Relaxed structures: I-42d SiO2(101) on Fddd RuAl2(111)

4 cells of SiO2(101) on 4 of RuAl2(111), with [010] along [10-1]; the film is strained by +3.6% and +0.5% in the plane and −0.7% along its normal. The learned potential PET-MAD placed the film on the substrate, for up to three pairs of terminations. DFT then relaxed up to 6 Å on each side of the interface, with the rest of the substrate held and the rest of the film rigid, and the same atoms of each slab alone.

The interface (96 Al, 80 O, 48 Ru and 40 Si atoms), relaxed in r2SCAN+rVV10:
264
Lattice="1.1943 4.8304 0 -17.2975 4.8304 0 0 0 56" pbc="T T F"
Al -6.563 2.941 6.995
Al -1.94 2.941 6.995
Al -14.614 7.772 6.995
Al -9.991 7.772 6.995
Al -0.628 0.2 7.615
Al -13.303 5.03 7.615
Al -8.68 5.03 7.615
Al -4.057 5.03 7.615
Ru -8.909 2.543 8.044
Ru -4.286 2.543 8.044
Ru 0.337 2.543 8.044
Ru -12.337 7.374 8.044
Ru -15.814 4.467 9.014
Ru -11.191 4.467 9.014
Ru -6.568 4.467 9.014
Ru -1.945 4.467 9.014
Al -6.586 1.862 9.264
Al -1.963 1.862 9.264
Al -14.637 6.693 9.264
Al -10.014 6.693 9.264
Al -13.538 3.951 10.119
Al -8.915 3.951 10.119
Al -4.292 3.951 10.119
Al 0.331 3.951 10.119
Al -4.254 1.378 10.488
Al -16.928 6.208 10.488
Al -12.306 6.208 10.488
Al -7.683 6.208 10.488
Al -11.197 3.358 11.39
Al -6.574 3.358 11.39
Al -1.951 3.358 11.39
Al -14.626 8.188 11.39
Ru -2.001 0.806 11.726
Ru -14.675 5.637 11.726
Ru -10.052 5.637 11.726
Ru -5.429 5.637 11.726
Ru -8.938 2.799 12.62
Ru -4.315 2.799 12.62
Ru 0.308 2.799 12.62
Ru -12.366 7.629 12.62
Al -17.044 5.08 12.91
Al -12.421 5.08 12.91
Al -7.798 5.08 12.91
Al -3.175 5.08 12.91
Al -6.681 2.241 13.829
Al -2.058 2.241 13.829
Al -14.732 7.071 13.829
Al -10.109 7.071 13.829
Al -14.7 4.5 14.166
Al -10.077 4.5 14.166
Al -5.455 4.5 14.166
Al -0.832 4.501 14.166
Al -4.337 1.661 15.085
Al 0.285 1.661 15.085
Al -12.389 6.492 15.085
Al -7.766 6.492 15.085
Ru -12.443 3.942 15.376
Ru -7.82 3.943 15.376
Ru -3.198 3.942 15.376
Ru -15.872 8.773 15.376
Ru -2.08 1.103 16.294
Ru -14.755 5.934 16.294
Ru -10.132 5.934 16.294
Ru -5.509 5.934 16.294
Al -10.186 3.385 16.585
Al -5.564 3.385 16.585
Al -0.941 3.385 16.585
Al -13.615 8.215 16.585
Al -17.121 5.376 17.504
Al -12.498 5.376 17.504
Al -7.875 5.376 17.504
Al -3.252 5.376 17.504
Al -7.843 2.805 17.841
Al -3.22 2.805 17.841
Al -15.895 7.636 17.841
Al -11.272 7.636 17.841
Al -14.777 4.797 18.76
Al -10.155 4.796 18.76
Al -5.532 4.797 18.76
Al -0.909 4.796 18.76
Ru -5.586 2.247 19.051
Ru -0.963 2.247 19.051
Ru -13.638 7.077 19.051
Ru -9.015 7.077 19.051
Ru -12.521 4.239 19.969
Ru -7.897 4.239 19.969
Ru -3.275 4.239 19.969
Ru -15.949 9.069 19.969
Al -3.329 1.689 20.26
Al -16.004 6.519 20.26
Al -11.381 6.519 20.26
Al -6.758 6.519 20.26
Al -10.263 3.68 21.179
Al -5.641 3.68 21.179
Al -1.018 3.68 21.179
Al -13.692 8.511 21.179
Al -0.986 1.11 21.516
Al -13.66 5.94 21.516
Al -9.037 5.94 21.516
Al -4.414 5.94 21.516
Al -7.92 3.101 22.435
Al -3.297 3.101 22.435
Al -15.972 7.931 22.435
Al -11.349 7.932 22.435
Ru -16.026 5.382 22.725
Ru -11.403 5.382 22.725
Ru -6.78 5.382 22.725
Ru -2.157 5.382 22.725
Ru -5.661 2.544 23.645
Ru -1.047 2.552 23.616
Ru -13.696 7.38 23.628
Ru -9.102 7.374 23.647
Al -4.516 4.816 23.945
Al 0.093 4.851 23.946
Al -13.747 4.834 23.951
Al -9.159 4.822 23.953
Al -3.41 1.966 24.84
Al -16.072 6.803 24.829
Al -6.861 6.813 24.861
Al -11.446 6.851 24.859
Al -6.815 4.238 25.18
Al -2.174 4.199 25.214
Al -11.42 4.266 25.236
Al -14.833 9.055 25.16
Al -4.504 6.3 26.046
Al -1.056 1.532 26.104
Al -13.74 6.326 26.082
Al -9.108 6.255 26.124
Ru 0.124 3.74 26.275
Ru -9.192 3.694 26.385
Ru -4.537 3.712 26.428
Ru -12.57 8.561 26.37
Ru -6.865 5.626 27.227
Ru -16.02 5.72 27.163
Ru -2.136 5.675 27.203
Al -6.942 3.165 27.62
Ru -11.48 5.651 27.565
Al -15.1 8.025 27.643
Al -10.402 7.976 27.642
Al -2.395 3.153 27.799
Al 0.081 5.009 28.292
Al -13.83 5.169 28.348
Al -9.119 5.125 28.421
Al -4.356 5.299 28.372
O -5.604 6.596 29.064
O -15.724 9.231 29.265
Si -11.321 5.904 29.866
Si -2.421 3.502 30.239
O -9.473 5.514 30.306
O -14.511 4.526 30.516
O -3.297 5.002 30.476
Si -7.279 2.05 30.599
Si -16.135 4.889 30.607
O -11.469 7.397 30.578
O -16.323 6.488 30.732
O -8.203 3.354 30.753
O -0.903 3.665 30.937
O -11.983 5.009 31.126
O -6.915 5.623 31.172
O -5.875 2.318 31.331
O -3.228 2.456 31.259
Si -13.137 3.906 31.302
Si -8.342 4.866 31.318
Si -4.49 1.483 31.483
Si 0.406 2.939 31.561
O -15.675 8.854 31.771
O -8.679 4.809 32.895
O -12.292 8.467 32.864
O 0.038 2.315 32.99
O -3.413 5.775 32.994
Si -13.348 4.029 34.436
Si -8.435 5.235 34.446
Si -4.678 1.593 34.467
Si 0.219 2.827 34.497
O -5.341 3.077 34.559
O -0.414 4.306 34.581
O -13.989 5.508 34.575
O -9.056 6.72 34.574
O -3.143 1.64 34.913
O -11.791 4.055 34.913
O -6.87 5.263 34.913
O -15.518 7.678 34.913
Si -1.867 0.802 35.448
O -0.57 1.766 35.398
Si -10.516 3.217 35.448
O -9.219 4.181 35.398
Si -5.594 4.424 35.448
O -4.297 5.388 35.398
Si -14.243 6.84 35.448
O -12.946 7.804 35.398
O -5.848 3.968 36.974
O -0.927 5.176 36.974
O -14.497 6.384 36.974
O -9.575 7.591 36.974
Si -2.019 0.863 38.499
Si -10.668 3.278 38.499
Si -5.746 4.486 38.499
Si -14.395 6.901 38.499
O -2.67 2.342 38.599
O -11.318 4.758 38.599
O -6.397 5.965 38.599
O -15.046 8.381 38.599
O -0.466 0.893 38.947
O -9.115 3.308 38.947
O -4.193 4.515 38.947
O -12.842 6.931 38.947
O -6.542 3.433 39.431
O -1.621 4.641 39.431
O -15.191 5.848 39.431
O -10.269 7.056 39.431
Si -7.839 2.469 39.481
Si -2.918 3.677 39.481
Si -16.488 4.885 39.481
Si -11.567 6.092 39.481
O -3.172 3.221 41.007
O -11.82 5.636 41.007
O -6.899 6.844 41.007
O -15.548 9.259 41.007
Si -7.991 2.531 42.532
Si -3.07 3.738 42.532
Si -16.64 4.946 42.532
Si -11.718 6.153 42.532
O 0.007 1.595 42.632
O -8.642 4.01 42.632
O -3.72 5.218 42.632
O -12.369 7.633 42.632
O -6.438 2.56 42.98
O -1.517 3.768 42.98
O -15.087 4.976 42.98
O -10.166 6.183 42.98
Si -5.163 1.722 43.515
O -3.866 2.686 43.465
Si -0.241 2.929 43.515
Si -13.812 4.137 43.515
O -12.514 5.101 43.465
Si -8.89 5.345 43.515
O -7.593 6.309 43.465
O -16.242 8.724 43.465
O -0.516 2.49 45.066
O -9.165 4.905 45.066
O -4.151 6.1 45.054
O -12.8 8.516 45.054
Si -0.095 2.998 46.545
Si -8.744 5.413 46.545
Si -5.271 1.829 46.57
O -5.695 3.36 46.619
Si -13.92 4.244 46.57
O -14.344 5.776 46.619
O -0.851 4.456 46.749
O -9.5 6.871 46.749
O -7.214 5.479 46.838
O -15.862 7.895 46.838
Si -2.22 1.145 47.043
O -3.607 1.823 46.952
Si -10.868 3.561 47.043
O -12.255 4.238 46.952
O -0.977 1.983 47.513
O -9.625 4.398 47.513
O -4.743 5.617 47.563
O -13.392 8.033 47.563
Si -6.038 4.596 47.696
Si -14.687 7.011 47.696
O -6.51 4.142 49.083
O -15.159 6.558 49.083

The strained slab of I-42d SiO2(101) alone (80 O and 40 Si atoms), relaxed in r2SCAN+rVV10:
120
Lattice="1.1943 4.8304 0 -17.2975 4.8304 0 0 0 33.6" pbc="T T F"
O -7.318 6.191 7.807
O -15.969 8.616 7.81
O -5.868 1.862 8.412
O -14.517 4.278 8.412
O -0.899 3.274 8.618
O -9.547 5.691 8.62
Si -7.471 2.203 8.706
Si -2.416 3.153 8.743
O -7.528 3.796 8.657
O -3.345 4.417 8.663
Si -16.118 4.625 8.708
Si -11.064 5.569 8.744
O -16.168 6.218 8.658
O -11.994 6.833 8.661
O -3.223 1.808 8.79
O -11.872 4.224 8.79
Si -7.921 5.287 9.211
Si -3.495 5.969 9.174
Si -16.568 7.708 9.213
Si -12.144 8.386 9.173
O -6.775 6.25 10.064
O -15.422 8.671 10.066
O -0.006 2.353 10.679
O -8.656 4.765 10.68
O -3.625 5.913 10.751
O -12.274 8.329 10.75
Si 0.174 2.78 12.217
Si -8.475 5.195 12.216
Si -4.746 1.582 12.292
Si -13.395 3.998 12.292
O -5.366 3.066 12.352
O -0.503 4.257 12.379
O -14.015 5.482 12.352
O -9.151 6.672 12.379
O -3.194 1.604 12.71
O -11.843 4.019 12.71
O -6.921 5.227 12.71
O -15.57 7.642 12.71
Si -1.919 0.766 13.245
O -0.621 1.73 13.195
Si -10.567 3.181 13.245
O -9.27 4.145 13.195
Si -5.646 4.389 13.245
O -4.349 5.352 13.195
Si -14.294 6.804 13.245
O -12.997 7.768 13.195
O -5.9 3.933 14.771
O -0.978 5.14 14.771
O -14.548 6.348 14.771
O -9.627 7.555 14.771
Si -2.07 0.827 16.296
Si -10.719 3.242 16.296
Si -5.798 4.45 16.296
Si -14.446 6.865 16.296
O -2.721 2.307 16.396
O -11.37 4.722 16.396
O -6.448 5.929 16.396
O -15.097 8.345 16.396
O -0.517 0.857 16.743
O -9.166 3.272 16.743
O -4.245 4.479 16.743
O -12.893 6.895 16.743
O -6.594 3.397 17.228
O -1.672 4.605 17.228
O -15.242 5.813 17.228
O -10.321 7.02 17.228
Si -7.891 2.433 17.278
Si -2.969 3.641 17.278
Si -16.54 4.849 17.278
Si -11.618 6.056 17.278
O -3.223 3.185 18.804
O -11.872 5.6 18.804
O -6.95 6.808 18.804
O -15.599 9.223 18.804
Si -8.043 2.495 20.329
Si -3.121 3.702 20.329
Si -16.691 4.91 20.329
Si -11.77 6.118 20.329
O -0.044 1.559 20.429
O -8.693 3.974 20.429
O -3.772 5.182 20.429
O -12.42 7.597 20.429
O -6.49 2.525 20.777
O -1.568 3.732 20.777
O -15.138 4.94 20.777
O -10.217 6.147 20.777
Si -5.214 1.686 21.312
O -3.917 2.65 21.261
Si -0.293 2.894 21.312
Si -13.863 4.101 21.312
O -12.566 5.065 21.261
Si -8.941 5.309 21.312
O -7.644 6.273 21.261
O -16.293 8.688 21.261
O -0.568 2.454 22.863
O -9.216 4.869 22.863
O -4.202 6.065 22.85
O -12.851 8.48 22.85
Si -0.147 2.962 24.342
Si -8.795 5.377 24.342
Si -5.322 1.793 24.367
O -5.746 3.325 24.416
Si -13.971 4.208 24.367
O -14.395 5.74 24.416
O -0.902 4.42 24.546
O -9.551 6.835 24.546
O -7.265 5.444 24.635
O -15.914 7.859 24.635
O -3.658 1.787 24.749
O -12.307 4.202 24.749
Si -2.271 1.11 24.839
Si -10.92 3.525 24.839
O -1.028 1.947 25.31
O -9.677 4.362 25.31
O -4.794 5.581 25.36
O -13.443 7.997 25.36
Si -6.09 4.56 25.492
Si -14.739 6.975 25.492
O -6.562 4.107 26.88
O -15.21 6.522 26.88

The interface (96 Al, 80 O, 48 Ru and 40 Si atoms), relaxed in r2SCAN+rVV10:
264
Lattice="1.1943 4.8304 0 -17.2975 4.8304 0 0 0 56" pbc="T T F"
Al -6.563 2.941 6.552
Al -1.94 2.941 6.552
Al -14.614 7.772 6.552
Al -9.991 7.772 6.552
Al -0.628 0.2 7.173
Al -13.303 5.03 7.173
Al -8.68 5.03 7.173
Al -4.057 5.03 7.173
Ru -8.909 2.543 7.601
Ru -4.286 2.543 7.601
Ru 0.337 2.543 7.601
Ru -12.337 7.374 7.601
Ru -15.814 4.467 8.571
Ru -11.191 4.467 8.571
Ru -6.568 4.467 8.571
Ru -1.945 4.467 8.571
Al -6.586 1.862 8.822
Al -1.963 1.862 8.822
Al -14.637 6.693 8.822
Al -10.014 6.693 8.822
Al -13.538 3.951 9.676
Al -8.915 3.951 9.676
Al -4.292 3.951 9.676
Al 0.331 3.951 9.676
Al -4.254 1.378 10.046
Al -16.928 6.208 10.046
Al -12.306 6.208 10.046
Al -7.683 6.208 10.046
Al -11.197 3.358 10.947
Al -6.574 3.358 10.947
Al -1.951 3.358 10.947
Al -14.626 8.188 10.947
Ru -2.001 0.806 11.284
Ru -14.675 5.637 11.284
Ru -10.052 5.637 11.284
Ru -5.429 5.637 11.284
Ru -8.938 2.799 12.177
Ru -4.315 2.799 12.177
Ru 0.308 2.799 12.177
Ru -12.366 7.629 12.177
Al -17.044 5.08 12.468
Al -12.421 5.08 12.468
Al -7.798 5.08 12.468
Al -3.175 5.08 12.468
Al -6.681 2.241 13.387
Al -2.058 2.241 13.387
Al -14.732 7.071 13.387
Al -10.109 7.071 13.387
Al -14.7 4.5 13.724
Al -10.077 4.5 13.724
Al -5.455 4.5 13.724
Al -0.832 4.501 13.724
Al -4.337 1.661 14.643
Al 0.285 1.661 14.643
Al -12.389 6.492 14.643
Al -7.766 6.492 14.643
Ru -12.443 3.942 14.933
Ru -7.82 3.943 14.933
Ru -3.198 3.942 14.933
Ru -15.872 8.773 14.933
Ru -2.08 1.103 15.852
Ru -14.755 5.934 15.852
Ru -10.132 5.934 15.852
Ru -5.509 5.934 15.852
Al -10.186 3.385 16.143
Al -5.564 3.385 16.143
Al -0.941 3.385 16.143
Al -13.615 8.215 16.143
Al -17.121 5.376 17.062
Al -12.498 5.376 17.062
Al -7.875 5.376 17.062
Al -3.252 5.376 17.062
Al -7.843 2.805 17.399
Al -3.22 2.805 17.399
Al -15.895 7.636 17.399
Al -11.272 7.636 17.399
Al -14.777 4.797 18.317
Al -10.155 4.796 18.317
Al -5.532 4.797 18.317
Al -0.909 4.796 18.317
Ru -5.586 2.247 18.608
Ru -0.963 2.247 18.608
Ru -13.638 7.077 18.608
Ru -9.015 7.077 18.608
Ru -12.521 4.239 19.527
Ru -7.897 4.239 19.527
Ru -3.275 4.239 19.527
Ru -15.949 9.069 19.527
Al -3.329 1.689 19.818
Al -16.004 6.519 19.818
Al -11.381 6.519 19.818
Al -6.758 6.519 19.818
Al -10.263 3.68 20.736
Al -5.641 3.68 20.736
Al -1.018 3.68 20.736
Al -13.692 8.511 20.736
Al -0.986 1.11 21.073
Al -13.66 5.94 21.073
Al -9.037 5.94 21.073
Al -4.414 5.94 21.073
Al -7.92 3.101 21.992
Al -3.297 3.101 21.992
Al -15.972 7.931 21.992
Al -11.349 7.932 21.992
Ru -16.026 5.382 22.283
Ru -11.403 5.382 22.283
Ru -6.78 5.382 22.283
Ru -2.157 5.382 22.283
Ru -5.64 2.568 23.182
Ru -1.04 2.552 23.181
Ru -13.702 7.37 23.185
Ru -9.085 7.368 23.18
Al -9.189 4.839 23.504
Al 0.157 4.827 23.494
Al -4.502 4.861 23.519
Al -13.788 4.858 23.59
Al -3.378 2.058 24.409
Al -16.038 6.713 24.441
Al -11.517 6.733 24.416
Al -6.825 6.818 24.366
Al -6.817 4.256 24.67
Al -2.147 4.324 24.698
Al -11.453 4.141 24.774
Al -14.829 8.942 24.851
Al -1.042 1.432 25.656
Al -9.062 6.327 25.689
Al -4.472 6.397 25.682
Ru -9.153 3.77 25.848
Ru 0.053 3.69 25.854
Ru -12.514 8.427 25.938
Ru -4.511 3.828 25.955
Al -13.737 6.143 26.05
Ru -6.739 5.743 26.614
Ru -3.358 1.011 26.837
Ru -16.175 5.491 26.922
Ru -11.197 5.582 27.03
Al -7.005 3.301 27.141
Al -2.2 3.292 27.095
Al -10.456 7.959 27.251
Al -15.381 7.713 27.464
Al -0.108 5.029 27.939
Al -14.348 4.2 28.23
Al -4.542 5.112 28.183
Al -8.925 5.157 28.169
O -8.195 3.41 28.597
O -4.486 1.302 28.951
Si -3.654 2.691 29.038
O -5.96 5.775 28.96
O -14.567 8.13 29.078
Si -11.942 5.48 29.179
Si -7.253 6.705 29.318
Si -16.572 4.797 29.387
O -13.273 4.646 29.539
O 0.301 4.566 29.557
O -3.116 3.085 30.522
O -11.335 5.884 30.649
O -8.163 2.338 30.86
O -16.098 5.062 30.93
Si -2.936 3.136 32.142
Si -11.623 5.429 32.198
O -11.027 3.921 32.346
O -6.145 5.103 32.336
Si -6.774 6.596 32.342
Si -15.274 9.145 32.318
O -14.815 7.59 32.365
O -2.059 1.847 32.512
O -13.173 5.525 32.633
O -2.172 4.436 32.732
O 0.452 4.369 32.706
O -4.427 3.115 32.774
O -8.261 6.573 32.958
O -7 2.742 33.194
Si -0.822 5.221 33.185
Si -14.472 6.28 33.249
O -10.835 6.449 33.172
Si -5.799 3.819 33.255
Si -9.578 7.447 33.274
O -15.656 5.191 33.403
O -1.916 0.715 34.784
O -10.564 3.13 34.784
O -5.643 4.338 34.784
O -14.291 6.753 34.784
Si -5.745 3.82 36.308
Si -0.823 5.028 36.308
Si -14.394 6.236 36.308
Si -9.472 7.443 36.308
O -5.094 2.341 36.408
O -0.173 3.548 36.408
O -13.743 4.756 36.408
O -8.822 5.963 36.408
O -7.298 3.791 36.756
O -2.376 4.998 36.756
O -15.946 6.206 36.756
O -11.025 7.413 36.756
O -1.222 1.25 37.241
O -9.87 3.665 37.241
O -4.949 4.873 37.241
O -13.598 7.288 37.241
Si 0.076 2.214 37.291
Si -8.573 4.629 37.291
Si -3.652 5.837 37.291
Si -12.3 8.252 37.291
O -4.592 1.462 38.817
O 0.33 2.67 38.817
O -13.241 3.877 38.817
O -8.319 5.085 38.817
Si 0.227 2.153 40.342
Si -8.421 4.568 40.342
Si -3.5 5.775 40.342
Si -12.149 8.191 40.342
O -7.771 3.088 40.442
O -2.849 4.296 40.442
O -16.419 5.503 40.442
O -11.498 6.711 40.442
O -1.325 2.123 40.79
O -9.974 4.538 40.79
O -5.053 5.746 40.79
O -13.701 8.161 40.79
O -3.898 1.997 41.274
Si -2.601 2.961 41.324
O -12.547 4.413 41.274
Si -11.25 5.377 41.324
O -7.625 5.62 41.274
Si -6.328 6.584 41.324
O -16.274 8.035 41.274
Si -14.977 8.999 41.324
O -7.268 2.21 42.85
O -2.347 3.417 42.85
O -15.917 4.625 42.85
O -10.996 5.832 42.85
Si -2.718 2.917 44.348
Si -11.366 5.332 44.348
Si -6.518 6.421 44.254
Si -15.166 8.836 44.254
O 0.535 4.05 44.379
O -8.113 6.465 44.379
O -2.256 1.382 44.471
O -10.905 3.797 44.471
O -5.961 4.939 44.477
O -14.61 7.354 44.477
O -4.332 2.928 44.624
O -12.981 5.344 44.624
Si -0.601 4.869 45.215
Si -9.25 7.285 45.215
O -7.053 2.66 45.431
Si -5.569 3.644 45.369
O -1.887 3.889 45.367
O -15.701 5.075 45.431
Si -14.218 6.059 45.369
O -10.536 6.304 45.367
O -0.989 0.51 46.552
O -9.637 2.925 46.552
O -5.228 3.9 46.886
O -13.877 6.315 46.886
Si -8.137 2.537 47.022
Si -16.786 4.952 47.022
O -6.878 5.809 47.209
O -15.526 8.224 47.209
O -7.489 3.515 48.048
O -16.138 5.93 48.048
Si -6.187 4.563 48.11
Si -14.836 6.978 48.11
O -5.547 4.933 49.438
O -14.195 7.348 49.438

The strained slab of I-42d SiO2(101) alone (80 O and 40 Si atoms), relaxed in r2SCAN+rVV10:
120
Lattice="1.1943 4.8304 0 -17.2975 4.8304 0 0 0 34.56" pbc="T T F"
O -15.887 4.506 6.549
O -7.208 2.086 6.552
Si -5.638 6.487 7.948
Si -14.294 8.91 7.938
O -14.156 7.274 8.345
O -5.507 4.848 8.35
O -5.281 2.13 8.532
O -13.931 4.552 8.508
Si -4.744 3.573 8.774
Si -13.394 5.995 8.759
O -3.158 3.638 9.133
O -11.813 6.059 9.134
O -7.735 2.2 9.25
O -16.367 4.622 9.258
Si -6.991 6.832 10.739
Si -15.636 9.249 10.742
Si -3.132 3.664 10.753
Si -11.788 6.076 10.754
O -4.819 3.709 10.871
O 0.151 4.988 10.926
O -13.473 6.121 10.867
O -8.501 7.4 10.927
O -6.963 5.277 11.215
O -15.611 7.692 11.214
O -2.44 2.393 11.425
O -11.097 4.801 11.419
O -2.483 4.973 11.398
O -11.136 7.381 11.404
Si -2.242 0.821 11.743
Si -10.895 3.231 11.744
O -7.155 2.752 11.778
Si -6.176 4.022 11.806
O -15.807 5.167 11.788
Si -14.826 6.436 11.806
O -1.918 0.676 13.305
O -10.566 3.091 13.305
O -5.645 4.299 13.305
O -14.293 6.714 13.305
Si -5.747 3.781 14.83
Si -0.825 4.989 14.83
Si -14.396 6.197 14.83
Si -9.474 7.404 14.83
O -5.096 2.302 14.93
O -0.175 3.509 14.93
O -13.745 4.717 14.93
O -8.823 5.925 14.93
O -7.3 3.752 15.277
O -2.378 4.959 15.277
O -15.948 6.167 15.277
O -11.027 7.375 15.277
O -1.224 1.211 15.762
Si 0.074 2.175 15.812
O -9.872 3.626 15.762
Si -8.575 4.59 15.812
O -4.951 4.834 15.762
Si -3.654 5.798 15.812
O -13.6 7.249 15.762
Si -12.302 8.213 15.812
O -4.594 1.423 17.338
O 0.327 2.631 17.338
O -13.243 3.838 17.338
O -8.321 5.046 17.338
Si 0.225 2.114 18.863
Si -8.423 4.529 18.863
Si -3.502 5.737 18.863
Si -12.151 8.152 18.863
O -7.773 3.049 18.963
O -2.851 4.257 18.963
O -16.422 5.464 18.963
O -11.5 6.672 18.963
O -1.327 2.084 19.311
O -9.976 4.499 19.311
O -5.055 5.707 19.311
O -13.704 8.122 19.311
O -3.9 1.959 19.795
Si -2.603 2.922 19.846
O -12.549 4.374 19.795
Si -11.252 5.338 19.846
O -7.627 5.581 19.795
Si -6.33 6.545 19.846
O -16.276 7.997 19.795
Si -14.979 8.96 19.846
O -7.271 2.171 21.372
O -2.349 3.378 21.372
O -15.919 4.586 21.372
O -10.998 5.793 21.372
Si -6.519 6.382 22.775
Si -15.168 8.797 22.775
Si -2.72 2.878 22.869
O 0.533 4.011 22.9
Si -11.368 5.293 22.869
O -8.115 6.426 22.9
O -2.258 1.343 22.992
O -10.907 3.759 22.992
O -5.963 4.9 22.998
O -14.612 7.315 22.998
O -4.334 2.89 23.145
O -12.983 5.305 23.145
Si -0.603 4.83 23.736
Si -9.252 7.246 23.736
Si -5.571 3.605 23.89
O -1.889 3.85 23.888
Si -14.22 6.02 23.89
O -10.538 6.265 23.888
O -7.055 2.621 23.952
O -15.703 5.036 23.952
O -0.991 0.471 25.073
O -9.639 2.886 25.073
O -5.23 3.861 25.407
O -13.879 6.276 25.407
Si -8.139 2.498 25.543
Si -16.788 4.913 25.543
O -6.88 5.77 25.73
O -15.528 8.185 25.73
O -7.491 3.476 26.569
Si -6.189 4.524 26.631
O -16.14 5.891 26.569
Si -14.838 6.939 26.631
O -5.549 4.894 27.959
O -14.198 7.309 27.959
